Relaxed structures from a DFT study of these cases:
- MoOCl4 adsorbed on amorphous MoO3 with 4.1 OH per nm² (a model of molybdenum's native oxide)
- the reaction MoOCl4 → MoOCl3* + Cl* on amorphous MoO3 with 4.1 OH per nm² (a model of molybdenum's native oxide)
- the reaction O-H* + MoOCl4 → O-MoCl4(OH)* on amorphous MoO3 with 4.1 OH per nm² (a model of molybdenum's native oxide)
- the reaction O-H* + MoOCl4 → O-MoOCl3* + HCl on amorphous MoO3 with 4.1 OH per nm² (a model of molybdenum's native oxide)

They can include metastable forms and reference structures, such as a clean host or a free molecule. Learned potentials proposed many of the starting structures, and made any amorphous part.

A slab (Cl4H6Mo25O76), relaxed in r2SCAN+rVV10 with the first 43 atoms held:
111
Lattice="13 0 0 -6.5 11.2583 0 0 0 32.5" pbc="T T F"
O -2.151 4.494 6
O -0.95 9.185 7.229
O 8.567 1.091 7.396
Mo -2.117 4.834 7.626
O -1.539 6.527 7.747
O 6.435 5.624 7.984
O 9.152 5.327 8.115
O -0.499 4.087 8.322
O 10.257 3.019 8.43
O 5.813 8.746 8.506
O 2.169 2.164 8.592
O 3.189 4.625 8.637
Mo -1.074 8.255 8.609
O 0.763 7.199 8.722
Mo 8.963 1.84 8.828
O 2.924 8.847 8.979
O 7.749 3.328 9.081
Mo 7.602 5.463 9.164
O -2.623 8.65 9.317
O 4.824 2.537 9.488
Mo 2.947 3.269 9.6
O 0.022 9.267 9.84
O 9.829 0.616 9.915
O -0.38 1.605 9.937
O 7.693 7.056 9.885
Mo 1.635 8.255 9.87
Mo -0.291 3.282 9.985
O -5.095 9.765 10.029
O 7.378 1.193 10.089
Mo 6.277 8.704 10.109
O -2.503 11.09 10.23
Mo 6.331 2.698 10.397
O 1.331 3.843 10.587
O 6.424 4.612 10.554
O -1.199 6.78 10.633
O 5.244 7.024 10.683
O 5.21 9.742 10.908
Mo -3.538 9.984 10.949
O 9.081 5.018 10.977
O -1.529 3.874 11.064
O 2.178 7.141 11.236
O 3.85 4.557 11.278
O 2.118 9.838 11.312
O 3.028 2.064 11.447
Mo 9.032 0.25 11.634
O 9.07 2.442 11.714
Mo 4.909 5.758 11.888
O -2.714 8.581 11.984
O 6.004 2.46 12.057
Mo 9.665 4.036 12.284
Mo -1.521 7.216 12.256
O -4.105 10.897 12.336
O 7.123 8.311 12.511
O 10.331 0.18 12.677
O 0.131 7.752 12.8
O 7.568 0.492 12.897
O -2.106 5.695 12.909
Mo 2.806 1.682 13.129
O 6.104 5.076 13.096
O 3.924 6.678 13.068
O 0.907 2.02 13.153
Mo 1.973 7.176 13.215
O 4.605 0.739 13.426
O 11.13 3.103 13.432
O 8.622 4.399 13.639
O 3.374 3.066 13.896
Mo 6.26 1.132 13.981
O 1.533 5.764 14.017
Mo 7.085 8.36 14.246
Mo -0.503 2.385 14.301
O 2.303 8.423 14.336
O -2.039 7.747 14.423
O 6.553 2.825 14.615
O 5.714 9.3 14.822
O 2.445 0.595 14.892
Mo 6.687 4.726 14.911
O 7.055 6.657 14.883
O 12.015 0.861 15.009
O -4.504 9.139 14.951
H 2.983 9.617 15.132
O 6.427 0.199 15.371
O 0.065 3.464 15.491
O 3.427 10.39 15.582
O 5.254 4.858 15.739
H -0.745 5.07 16.009
Mo -1.762 7.722 16.116
O 10.393 3.14 16.241
O -1.535 5.605 16.243
O 7.93 4.523 16.277
O -0.098 7.809 16.255
O -2.334 9.669 16.3
Mo -4.199 10.8 16.302
Mo 5.023 10.572 16.427
O -3.583 6.692 16.458
O -5.957 10.856 16.612
Mo 9.767 4.651 16.779
H -1.761 10.123 16.937
H 10.911 1.599 17.134
H 8.837 6.954 17.209
O 3.007 0.47 17.517
O 11.099 0.721 17.537
O 5.073 9.297 17.506
O -4.432 9.254 17.948
O 9.752 4.566 18.453
Cl -1.901 7.838 18.672
O 8.158 6.942 18.828
H 8.386 6.163 19.359
Mo -4.33 8.638 19.556
Cl 6.724 9.322 20.393
Cl -3.07 10.325 20.4
Cl -3.684 7.308 21.389

A slab (Cl4H6Mo25O76), relaxed in r2SCAN+rVV10 with the first 43 atoms held:
111
Lattice="13 0 0 -6.5 11.2583 0 0 0 32.5" pbc="T T F"
O -2.15 4.494 6
O -0.95 9.185 7.229
O 8.567 1.091 7.396
Mo -2.117 4.834 7.626
O -1.539 6.527 7.747
O 6.435 5.624 7.984
O 9.152 5.327 8.115
O -0.499 4.086 8.322
O 10.257 3.019 8.43
O 5.812 8.746 8.506
O 2.169 2.164 8.592
O 3.189 4.625 8.637
Mo -1.074 8.255 8.609
O 0.763 7.199 8.722
Mo 8.962 1.84 8.828
O 2.924 8.847 8.979
O 7.749 3.328 9.081
Mo 7.602 5.463 9.164
O -2.623 8.65 9.317
O 4.824 2.537 9.488
Mo 2.947 3.269 9.6
O 0.022 9.267 9.84
O 9.829 0.616 9.915
O -0.38 1.605 9.937
O 7.693 7.056 9.885
Mo 1.635 8.255 9.87
Mo -0.29 3.282 9.985
O -5.095 9.765 10.029
O 7.378 1.193 10.089
Mo 6.277 8.704 10.109
O -2.503 11.09 10.23
Mo 6.331 2.698 10.397
O 1.331 3.843 10.587
O 6.424 4.612 10.554
O -1.199 6.78 10.633
O 5.244 7.024 10.683
O 5.21 9.742 10.908
Mo -3.538 9.984 10.949
O 9.081 5.018 10.977
O -1.529 3.874 11.064
O 2.178 7.141 11.236
O 3.85 4.557 11.278
O 2.118 9.838 11.312
O 3.024 2.064 11.462
Mo 9.038 0.249 11.634
O 9.079 2.439 11.713
Mo 4.91 5.76 11.886
O -2.717 8.581 11.978
O 6.009 2.466 12.06
Mo 9.668 4.035 12.282
Mo -1.523 7.218 12.255
O -4.11 10.896 12.335
O 7.102 8.303 12.454
O 10.339 0.174 12.672
O 0.132 7.746 12.801
O 7.576 0.498 12.901
O -2.118 5.702 12.908
Mo 2.805 1.668 13.144
O 6.123 5.112 13.101
O 3.925 6.676 13.066
O 0.916 2.027 13.183
Mo 1.969 7.164 13.215
O 4.621 0.712 13.41
O 11.14 3.128 13.443
O 8.616 4.386 13.633
O 3.405 3.035 13.918
Mo 6.26 1.126 13.978
O 1.536 5.742 14.004
Mo 7.066 8.374 14.189
Mo -0.506 2.392 14.32
O 2.301 8.401 14.344
O -2.04 7.769 14.409
O 6.528 2.832 14.628
O 5.687 9.294 14.772
O 2.467 0.564 14.898
Mo 6.694 4.71 14.903
O 7.146 6.682 14.879
O -4.516 9.143 14.875
O 11.988 0.863 14.995
H 2.968 9.614 15.116
O 6.433 0.2 15.37
O 0.055 3.437 15.54
O 3.41 10.401 15.546
O 5.265 4.922 15.722
H 8.628 6.849 15.859
Mo -1.733 7.719 16.1
H -0.686 5.09 16.187
O -0.068 7.802 16.2
O 10.362 3.147 16.257
O 7.932 4.545 16.271
O -1.5 5.615 16.329
O -2.328 9.662 16.299
Mo -4.213 10.77 16.315
O -3.561 6.649 16.362
Mo 5.003 10.561 16.404
O -5.982 10.838 16.576
Mo 9.773 4.665 16.812
H -1.793 10.094 16.983
H 10.883 1.576 17.149
O 2.958 0.455 17.532
O 11.079 0.693 17.535
O 5.045 9.261 17.45
O -4.473 9.162 17.837
O 9.758 4.554 18.484
Cl -1.93 7.766 18.607
O 8.109 6.819 18.939
H 8.392 6.06 19.471
Mo -4.395 8.537 19.456
Cl 6.663 9.251 20.284
Cl -3.167 10.286 20.27
Cl -3.613 7.386 21.381
